Relaxed structures from a DFT study of Mn on Ga's site at the threading mixed (a+c) dislocation in GaN (P63mc)

They can include metastable forms and reference structures, such as a clean host or a free molecule. Learned potentials proposed many of the starting structures, and made any amorphous part.

The defect in the dipole's cell (Ga335MnN336, net moment 4 μB), relaxed in r2SCAN:
672
Lattice="19.2073 -19.3712 2.4399 18.9034 19.3712 -3.2153 0 0 10.3674" pbc="T T T"
N 16.949 11.998 -1.864
N 21.651 9.172 -1.765
N 20.159 11.989 -1.755
N 23.322 11.982 -1.815
N 15.477 14.847 -1.812
N 18.724 14.775 -1.66
N 21.919 14.764 -1.645
Ga 28.04 7.447 -1.513
Ga 13.673 10.168 -1.548
Ga 15.295 7.292 -1.375
Ga 26.437 10.159 -1.39
N 20.63 17.538 -1.436
N 17.453 17.576 -1.445
Ga 16.882 10.123 -1.268
Ga 15.334 12.952 -1.316
Ga 24.911 7.42 -1.206
Ga 23.273 10.142 -1.209
Ga 24.927 12.907 -1.205
Ga 26.621 4.714 -1.125
Ga 18.546 7.351 -1.127
Ga 21.751 7.362 -1.067
Ga 20.088 10.136 -1.142
Ga 18.566 12.906 -1.127
Ga 21.767 12.907 -1.101
Ga 17.152 15.705 -1.001
Ga 20.335 4.604 -0.897
Ga 23.516 4.637 -0.927
Ga 20.358 15.674 -0.943
Ga 28.592 2.09 -0.79
Ga 25.464 1.907 -0.686
Ga 19.084 18.454 -0.716
Ga 35.336 0.98 -0.631
Ga 32.204 1.268 -0.617
Ga 19.143 1.818 -0.613
Ga 22.305 1.86 -0.621
Ga 30.315 -0.507 -0.484
N 32.567 4.785 -0.377
Ga 21.062 -0.931 -0.286
Ga 24.224 -0.893 -0.313
Ga 27.365 -0.811 -0.328
N 7.081 4.641 -0.281
Ga 12.851 0.536 -0.124
Ga 34.17 3.789 -0.118
N 10.354 4.575 -0.111
N 8.863 7.397 -0.061
Ga 26.215 -3.633 0.03
Ga 9.882 0.839 0.029
Ga 3.568 0.92 0.047
Ga 6.733 0.911 0.035
N 31.308 -4.39 0.12
N 10.522 10.209 0.102
Ga 29.49 -3.551 0.247
N 12.12 7.325 0.223
Ga 16.792 -3.802 0.319
Ga 5.445 3.695 0.262
Ga 8.655 3.663 0.33
N 29.554 4.797 0.266
Ga 28.022 -6.377 0.362
N 13.716 4.41 0.407
N 27.979 7.468 0.427
N 13.72 10.183 0.425
Ga 7.211 6.469 0.454
Ga 11.927 3.575 0.559
Ga 10.429 6.413 0.642
N 15.33 7.285 0.598
N 26.399 10.18 0.555
Ga 31.272 -6.286 0.727
N 12.199 -4.774 0.719
Ga 31.19 4.079 0.712
N 24.89 7.412 0.738
N 16.912 10.126 0.698
N 23.263 10.159 0.748
N 24.888 12.943 0.744
N 15.371 12.972 0.652
Ga 15.396 -6.589 0.831
N 26.595 4.687 0.817
N 18.568 7.333 0.838
N 20.105 10.14 0.815
N 18.566 12.923 0.832
N 10.636 -7.438 0.874
N 17.133 4.506 0.939
Ga 29.606 6.604 0.88
N 21.76 7.365 0.884
Ga 12.08 9.207 0.87
N 21.743 12.932 0.851
N 33.483 -1.651 0.997
N 23.526 4.616 1.024
Ga 13.674 6.289 1.022
Ga 28.012 9.273 1.049
N 17.13 15.732 0.959
N 20.322 15.707 1.013
N 20.365 4.58 1.064
Ga 13.691 12.059 1.075
N 7.542 -7.391 1.219
Ga 13.842 -4.068 1.181
Ga 33.127 -3.531 1.245
N 28.648 2.007 1.16
Ga 15.273 9.177 1.196
N 19.043 18.496 1.237
Ga 12.27 -6.587 1.327
N 9.22 -4.669 1.257
N 35.357 1.033 1.328
N 32.236 1.344 1.322
N 19.172 1.777 1.347
N 22.337 1.829 1.337
N 25.5 1.869 1.272
Ga 26.502 6.531 1.31
Ga 24.872 9.246 1.319
N 30.296 -0.529 1.44
N 16.015 1.634 1.36
Ga 28.196 3.835 1.408
Ga 16.954 6.402 1.415
Ga 18.505 9.203 1.416
Ga 16.929 11.986 1.354
Ga 23.331 11.992 1.415
Ga 15.447 14.802 1.4
Ga 10.685 -9.241 1.491
N 6.153 -4.612 1.483
Ga 23.374 6.474 1.525
Ga 21.704 9.221 1.451
Ga 20.151 11.984 1.465
N 11.202 -1.988 1.56
N 24.249 -0.929 1.642
N 27.38 -0.856 1.621
Ga 15.615 3.506 1.599
Ga 20.191 6.448 1.568
Ga 21.9 14.749 1.584
Ga 18.7 14.751 1.561
N 8.056 -1.853 1.677
N 14.767 -1.366 1.707
N 17.907 -1.061 1.729
N 21.086 -0.969 1.671
Ga 35.142 -0.851 1.74
Ga 25.142 3.728 1.688
Ga 9.155 -6.508 1.768
Ga 10.825 -3.826 1.842
N 4.895 -1.832 1.753
N 12.834 0.565 1.805
Ga 18.814 3.649 1.757
Ga 22.001 3.694 1.781
N 34.144 3.87 1.816
Ga 17.43 17.539 1.779
Ga 20.601 17.515 1.791
Ga 32.115 -0.578 1.883
N 19.876 -3.753 2.025
N 23.036 -3.715 1.951
N 26.245 -3.675 1.991
N 3.595 0.944 2.002
N 6.758 0.939 1.99
N 9.897 0.88 1.981
Ga 27.16 1.031 1.993
Ga 30.359 1.475 2.028
N 23.071 -14.724 2.122
Ga 7.76 -3.713 2.124
Ga 17.674 0.825 2.112
Ga 20.811 0.906 2.088
Ga 23.975 0.947 2.055
Ga 33.849 2.017 2.126
N 19.901 -14.719 2.19
N 21.624 -6.489 2.193
N 24.818 -6.46 2.176
Ga 4.627 -3.693 2.244
N 29.514 -3.56 2.194
N 5.47 3.72 2.22
N 21.631 -11.979 2.271
N 24.829 -11.968 2.253
N 23.27 -9.225 2.263
N 26.488 -9.197 2.323
N 28.058 -6.398 2.328
N 16.771 -3.885 2.256
Ga 14.655 0.574 2.254
N 8.686 3.698 2.293
N 16.784 -14.653 2.384
N 18.475 -11.967 2.432
N 20.094 -9.247 2.361
N 18.474 -6.54 2.374
Ga 19.559 -1.887 2.446
Ga 22.722 -1.843 2.391
Ga 25.887 -1.792 2.386
Ga 29.054 -1.666 2.362
Ga 12.881 -1.406 2.406
Ga 9.705 -1.007 2.381
Ga 6.52 -0.932 2.445
N 7.234 6.488 2.415
Ga 19.608 -18.448 2.522
Ga 16.394 -2.038 2.536
Ga 3.347 -0.923 2.483
N 11.96 3.594 2.517
N 31.067 3.759 2.527
N 16.936 -9.256 2.618
N 10.466 6.431 2.609
Ga 21.477 -15.683 2.722
N 31.339 -6.29 2.706
Ga 21.494 -4.624 2.694
Ga 24.672 -4.584 2.673
Ga 11.564 1.697 2.714
Ga 2.046 1.848 2.73
Ga 8.386 1.816 2.723
Ga 5.213 1.85 2.708
Ga 18.338 -15.673 2.836
N 15.334 -11.934 2.751
Ga 23.239 -7.371 2.847
N 15.338 -6.561 2.769
Ga 27.931 -4.495 2.801
N 29.546 6.538 2.818
N 12.117 9.199 2.842
Ga 20.063 -12.918 2.941
Ga 23.224 -12.907 2.853
Ga 21.698 -10.153 2.939
Ga 24.876 -10.125 2.914
Ga 26.444 -7.326 2.904
Ga 18.389 -4.685 2.861
Ga 7.101 4.614 2.941
Ga 32.673 4.686 2.87
Ga 28.085 -10.112 3.039
N 13.784 -9.24 3.007
Ga 20.089 -7.41 2.953
N 13.724 -3.783 2.998
N 13.738 6.299 3.001
N 27.967 9.242 2.99
N 13.716 12.07 3.048
Ga 18.552 -10.162 3.118
Ga 29.678 -7.271 3.142
Ga 10.361 4.531 3.101
Ga 16.939 -12.882 3.177
N 12.202 -11.895 3.197
Ga 16.967 -7.44 3.234
N 33.114 -3.528 3.199
Ga 8.852 7.38 3.155
N 15.307 9.174 3.168
N 12.21 -6.53 3.267
Ga 15.316 -4.722 3.327
N 28.098 3.742 3.346
N 26.449 6.485 3.254
N 24.853 9.227 3.263
Ga 10.489 10.196 3.313
N 16.952 11.999 3.321
Ga 15.412 -10.142 3.445
N 10.632 -9.209 3.432
Ga 31.357 -4.421 3.356
N 16.985 6.383 3.383
Ga 12.081 7.3 3.433
N 18.527 9.202 3.38
N 21.705 9.218 3.407
N 20.166 11.996 3.421
N 23.331 12.005 3.362
N 15.478 14.847 3.372
N 15.546 3.521 3.535
Ga 29.701 4.744 3.51
N 20.19 6.432 3.53
N 23.342 6.444 3.475
N 18.725 14.777 3.522
N 21.919 14.769 3.539
Ga 13.83 -12.8 3.594
N 25.074 3.675 3.634
Ga 13.763 4.421 3.647
Ga 13.677 10.168 3.636
Ga 13.836 -7.445 3.666
N 9.098 -6.466 3.711
N 35.108 -0.811 3.692
N 18.774 3.622 3.715
N 21.951 3.652 3.735
Ga 28.043 7.448 3.669
N 20.629 17.54 3.748
N 17.453 17.577 3.738
N 10.732 -3.742 3.778
N 32.084 -0.563 3.819
Ga 15.299 7.294 3.81
Ga 26.447 10.161 3.797
Ga 12.262 -10.107 3.864
Ga 16.892 10.124 3.916
Ga 15.336 12.952 3.868
Ga 12.346 -4.73 3.965
N 20.757 0.858 4.041
N 23.91 0.893 4.011
N 27.091 0.972 3.953
N 30.292 1.359 3.967
Ga 24.918 7.423 3.976
Ga 20.117 10.151 4.046
Ga 23.308 10.167 3.966
Ga 24.933 12.915 3.982
Ga 10.703 -7.418 4.118
N 7.696 -3.662 4.07
N 17.626 0.788 4.062
N 33.842 2.096 4.075
Ga 26.622 4.715 4.059
Ga 18.554 7.357 4.059
Ga 21.774 7.396 4.113
Ga 18.57 12.908 4.056
Ga 21.772 12.913 4.083
N 4.576 -3.653 4.196
Ga 33.465 -1.723 4.218
N 14.62 0.548 4.187
Ga 17.09 4.558 4.152
Ga 17.152 15.705 4.182
Ga 20.358 15.677 4.241
N 22.67 -1.894 4.346
N 25.837 -1.849 4.341
N 28.978 -1.757 4.317
N 12.827 -1.33 4.342
N 9.647 -0.955 4.341
Ga 20.342 4.614 4.286
Ga 23.517 4.643 4.254
N 19.508 -1.94 4.4
N 3.297 -0.882 4.438
N 6.463 -0.885 4.401
Ga 28.593 2.09 4.393
N 19.631 -18.418 4.478
Ga 7.568 -7.389 4.46
Ga 9.25 -4.694 4.5
N 16.392 -2.115 4.487
Ga 25.464 1.908 4.497
Ga 19.084 18.455 4.467
N 21.445 -4.664 4.646
N 24.645 -4.619 4.632
Ga 35.337 0.979 4.552
Ga 32.205 1.267 4.567
Ga 15.99 1.711 4.582
Ga 19.146 1.822 4.57
Ga 22.306 1.862 4.563
N 21.495 -15.659 4.676
Ga 6.148 -4.626 4.718
Ga 30.315 -0.507 4.699
N 11.502 1.78 4.672
N 1.998 1.889 4.684
N 5.169 1.891 4.663
N 8.346 1.864 4.679
N 18.344 -15.64 4.786
N 23.234 -12.89 4.807
N 23.22 -7.387 4.802
N 18.314 -4.741 4.805
N 27.921 -4.546 4.771
Ga 11.15 -2.074 4.793
N 32.568 4.785 4.807
N 20.057 -12.9 4.891
N 21.684 -10.15 4.89
N 24.882 -10.122 4.871
N 20.045 -7.429 4.9
N 26.448 -7.342 4.868
Ga 8.025 -1.886 4.903
Ga 14.738 -1.284 4.945
Ga 21.062 -0.929 4.897
Ga 24.224 -0.892 4.871
Ga 27.365 -0.811 4.855
N 7.081 4.641 4.903
N 28.11 -10.112 5.005
Ga 4.866 -1.854 4.98
Ga 17.887 -0.999 4.95
N 16.911 -12.859 5.119
N 18.518 -10.16 5.063
N 29.715 -7.288 5.115
Ga 12.851 0.536 5.059
Ga 34.171 3.788 5.066
N 10.354 4.575 5.072
N 8.863 7.396 5.123
Ga 18.094 -17.503 5.241
N 16.9 -7.47 5.177
Ga 23.013 -3.68 5.178
Ga 26.216 -3.633 5.213
Ga 9.883 0.839 5.212
Ga 3.568 0.919 5.231
Ga 6.733 0.911 5.219
N 15.202 -4.812 5.264
N 31.309 -4.39 5.304
Ga 19.863 -3.713 5.258
N 10.522 10.209 5.285
Ga 19.954 -14.755 5.425
Ga 23.107 -14.751 5.352
N 15.357 -10.159 5.387
Ga 21.624 -6.463 5.425
Ga 24.802 -6.432 5.402
Ga 29.49 -3.551 5.431
Ga 5.445 3.695 5.445
N 29.557 4.796 5.449
N 12.121 7.325 5.407
N 13.764 -12.842 5.533
Ga 21.662 -11.99 5.504
Ga 24.84 -11.977 5.479
Ga 23.277 -9.215 5.493
Ga 26.475 -9.191 5.545
Ga 28.023 -6.377 5.546
Ga 16.793 -3.801 5.502
Ga 8.655 3.663 5.514
Ga 16.859 -14.705 5.624
Ga 20.12 -9.238 5.597
N 13.763 -7.479 5.606
Ga 18.496 -6.511 5.615
N 13.718 4.41 5.591
Ga 7.212 6.469 5.638
N 27.985 7.468 5.609
N 13.719 10.183 5.609
Ga 18.527 -11.985 5.671
Ga 11.928 3.575 5.743
N 26.404 10.178 5.742
N 12.201 -10.136 5.803
Ga 10.43 6.413 5.825
N 15.333 7.286 5.783
N 15.369 12.973 5.835
Ga 16.984 -9.267 5.86
Ga 31.273 -6.286 5.911
N 12.2 -4.773 5.903
Ga 31.192 4.077 5.896
N 24.902 7.408 5.922
N 16.911 10.129 5.881
N 23.287 10.169 5.89
N 24.886 12.944 5.932
Ga 15.401 -11.971 5.992
Ga 15.396 -6.588 6.014
N 26.599 4.685 6.001
N 18.58 7.342 6.022
N 20.09 10.194 6.006
N 18.557 12.942 6.015
N 21.744 12.94 6.037
N 10.638 -7.437 6.058
N 17.136 4.509 6.123
Ga 29.61 6.603 6.063
N 21.809 7.348 6.084
Ga 12.08 9.207 6.053
N 17.126 15.739 6.142
N 33.483 -1.651 6.181
N 20.371 4.583 6.245
N 23.537 4.601 6.205
Ga 13.676 6.29 6.206
Ga 28.015 9.272 6.234
N 20.321 15.711 6.198
Ga 13.842 -9.269 6.251
N 28.65 2.006 6.344
Ga 13.691 12.06 6.258
Ga 12.272 -11.932 6.44
N 7.545 -7.388 6.404
N 9.222 -4.667 6.441
Ga 13.843 -4.067 6.365
Ga 33.127 -3.531 6.429
Ga 15.273 9.178 6.379
N 19.042 18.498 6.421
Ga 12.271 -6.586 6.511
N 35.357 1.033 6.511
N 32.236 1.344 6.506
N 16.016 1.635 6.543
N 19.174 1.78 6.53
N 22.337 1.828 6.52
N 25.503 1.864 6.456
Ga 26.511 6.529 6.494
Ga 24.866 9.243 6.5
Ga 16.929 11.989 6.536
N 30.297 -0.53 6.624
Ga 28.199 3.834 6.592
Ga 16.961 6.406 6.598
Ga 18.51 9.216 6.601
Mn 21.704 9.218 6.636
Ga 23.325 11.984 6.597
Ga 15.446 14.804 6.583
Ga 10.689 -9.241 6.674
N 6.156 -4.607 6.667
N 11.203 -1.987 6.744
Ga 23.402 6.454 6.717
Ga 20.143 12.01 6.656
Ga 18.695 14.761 6.745
N 24.249 -0.93 6.826
N 27.381 -0.858 6.805
Ga 15.617 3.508 6.782
Ga 20.202 6.454 6.754
Ga 21.901 14.753 6.768
N 8.057 -1.851 6.86
N 4.895 -1.83 6.936
N 14.767 -1.365 6.891
N 17.908 -1.06 6.912
N 21.087 -0.969 6.854
Ga 35.143 -0.851 6.924
Ga 18.817 3.652 6.94
Ga 25.149 3.721 6.872
Ga 9.158 -6.506 6.951
Ga 10.827 -3.825 7.026
N 12.835 0.566 6.989
Ga 22.005 3.693 6.965
N 34.143 3.87 6.999
Ga 17.428 17.543 6.963
Ga 20.601 17.517 6.975
N 23.036 -3.715 7.135
Ga 32.115 -0.578 7.067
N 18.046 -17.454 7.194
N 19.876 -3.753 7.209
N 26.245 -3.676 7.175
N 3.594 0.944 7.186
N 6.758 0.939 7.174
N 9.898 0.88 7.164
Ga 23.975 0.945 7.239
Ga 27.162 1.029 7.177
Ga 30.359 1.474 7.212
N 23.071 -14.724 7.306
Ga 7.763 -3.71 7.308
Ga 17.675 0.827 7.295
Ga 20.811 0.906 7.272
Ga 33.849 2.017 7.31
N 19.901 -14.719 7.374
N 24.829 -11.968 7.437
N 23.27 -9.225 7.447
N 21.624 -6.489 7.376
N 24.818 -6.46 7.36
N 16.772 -3.884 7.439
Ga 4.628 -3.69 7.427
N 29.515 -3.561 7.378
Ga 14.656 0.575 7.437
N 5.47 3.72 7.403
N 21.631 -11.98 7.454
N 20.094 -9.247 7.544
N 26.488 -9.197 7.507
N 28.058 -6.398 7.511
Ga 29.055 -1.667 7.546
N 8.686 3.698 7.477
N 16.784 -14.653 7.567
N 18.476 -11.967 7.616
N 18.474 -6.539 7.558
Ga 19.559 -1.887 7.629
Ga 22.722 -1.843 7.575
Ga 25.887 -1.793 7.57
Ga 12.881 -1.405 7.589
Ga 9.706 -1.006 7.565
Ga 6.521 -0.931 7.629
N 7.234 6.488 7.598
Ga 19.608 -18.449 7.705
Ga 16.395 -2.037 7.719
Ga 3.347 -0.922 7.667
N 11.96 3.595 7.7
N 31.067 3.759 7.711
N 16.936 -9.256 7.802
N 10.465 6.431 7.792
Ga 21.477 -15.683 7.906
N 15.335 -11.934 7.935
N 31.339 -6.29 7.889
Ga 21.494 -4.624 7.878
Ga 24.672 -4.585 7.856
Ga 11.564 1.698 7.898
Ga 2.046 1.848 7.914
Ga 8.386 1.817 7.906
Ga 5.213 1.85 7.892
Ga 18.338 -15.674 8.02
Ga 23.224 -12.907 8.037
Ga 23.239 -7.371 8.031
N 15.338 -6.561 7.953
Ga 18.389 -4.685 8.044
Ga 27.931 -4.495 7.984
N 29.544 6.538 8.002
N 12.115 9.199 8.026
Ga 20.063 -12.918 8.125
Ga 21.698 -10.153 8.123
Ga 24.876 -10.125 8.097
Ga 20.089 -7.41 8.137
Ga 26.444 -7.326 8.087
Ga 7.101 4.614 8.125
Ga 32.672 4.686 8.054
Ga 28.085 -10.112 8.222
N 13.785 -9.24 8.191
N 13.724 -3.782 8.182
N 13.736 6.299 8.184
N 27.962 9.241 8.176
N 13.714 12.07 8.232
Ga 18.552 -10.162 8.302
Ga 29.678 -7.271 8.325
Ga 10.36 4.531 8.285
Ga 8.851 7.38 8.339
Ga 16.939 -12.883 8.361
N 12.204 -11.895 8.38
Ga 16.967 -7.44 8.418
N 33.112 -3.528 8.383
N 26.446 6.484 8.438
N 15.3 9.173 8.351
N 12.21 -6.53 8.45
Ga 15.316 -4.722 8.51
Ga 31.356 -4.42 8.539
N 28.098 3.741 8.53
N 24.834 9.226 8.452
Ga 10.488 10.197 8.497
Ga 15.412 -10.142 8.629
N 10.633 -9.208 8.615
N 16.978 6.38 8.564
Ga 12.08 7.3 8.616
N 18.506 9.195 8.56
N 15.543 3.519 8.717
Ga 29.7 4.744 8.694
N 20.172 6.413 8.706
N 23.338 6.434 8.665
Ga 13.831 -12.801 8.777
Ga 13.836 -7.445 8.85
N 25.074 3.672 8.819
Ga 13.76 4.42 8.829
N 9.098 -6.466 8.895
N 35.106 -0.808 8.876
N 18.768 3.615 8.898
N 21.948 3.649 8.919
Ga 12.263 -10.107 9.048
N 10.732 -3.742 8.962
N 32.084 -0.563 9.003
Ga 12.346 -4.73 9.148
N 27.091 0.971 9.137
N 17.624 0.785 9.245
N 20.755 0.856 9.225
N 23.91 0.891 9.194
N 30.292 1.359 9.151
Ga 10.702 -7.418 9.302
N 7.696 -3.662 9.254
N 33.841 2.097 9.258
Ga 17.086 4.555 9.335
N 4.577 -3.649 9.379
Ga 33.465 -1.723 9.402
N 14.619 0.547 9.371
N 22.669 -1.894 9.53
N 25.837 -1.849 9.525
N 28.979 -1.758 9.501
N 12.827 -1.33 9.526
N 9.647 -0.954 9.524
Ga 7.567 -7.39 9.643
N 19.508 -1.941 9.584
N 3.297 -0.88 9.621
N 6.463 -0.884 9.585
N 19.631 -18.417 9.661
Ga 9.249 -4.694 9.684
N 16.391 -2.116 9.67
N 21.445 -4.665 9.83
N 24.644 -4.619 9.816
Ga 15.99 1.71 9.766
N 5.169 1.891 9.847
N 21.495 -15.659 9.86
Ga 6.147 -4.625 9.902
N 11.502 1.78 9.856
N 1.998 1.89 9.867
N 8.346 1.865 9.863
N 18.343 -15.639 9.969
N 23.234 -12.89 9.991
N 23.22 -7.387 9.986
N 18.314 -4.742 9.989
N 27.921 -4.546 9.955
Ga 11.149 -2.074 9.976
N 20.056 -12.9 10.075
N 21.684 -10.15 10.074
N 24.881 -10.122 10.055
N 20.045 -7.429 10.084
N 26.448 -7.342 10.051
Ga 8.025 -1.886 10.087
Ga 14.737 -1.285 10.128
Ga 17.886 -1 10.134
N 18.517 -10.16 10.247
N 28.109 -10.112 10.188
Ga 4.867 -1.853 10.164
N 16.91 -12.859 10.302
N 29.714 -7.288 10.299
Ga 18.094 -17.503 10.424
N 16.9 -7.47 10.361
N 15.201 -4.813 10.448
Ga 19.863 -3.713 10.441
Ga 23.012 -3.68 10.362
Ga 23.107 -14.751 10.535
Ga 19.954 -14.754 10.608
N 15.356 -10.159 10.57
Ga 21.624 -6.463 10.608
Ga 24.802 -6.432 10.586
N 13.763 -12.842 10.717
Ga 21.662 -11.99 10.687
Ga 24.84 -11.977 10.663
Ga 23.276 -9.215 10.677
Ga 26.474 -9.191 10.728
Ga 16.858 -14.705 10.808
Ga 20.12 -9.239 10.781
N 13.762 -7.479 10.79
Ga 18.495 -6.511 10.798
Ga 18.527 -11.985 10.855
N 12.199 -10.136 10.988
Ga 16.983 -9.267 11.044
Ga 15.4 -11.971 11.176
Ga 13.84 -9.27 11.435
Ga 12.27 -11.933 11.624
N 18.046 -17.453 12.378
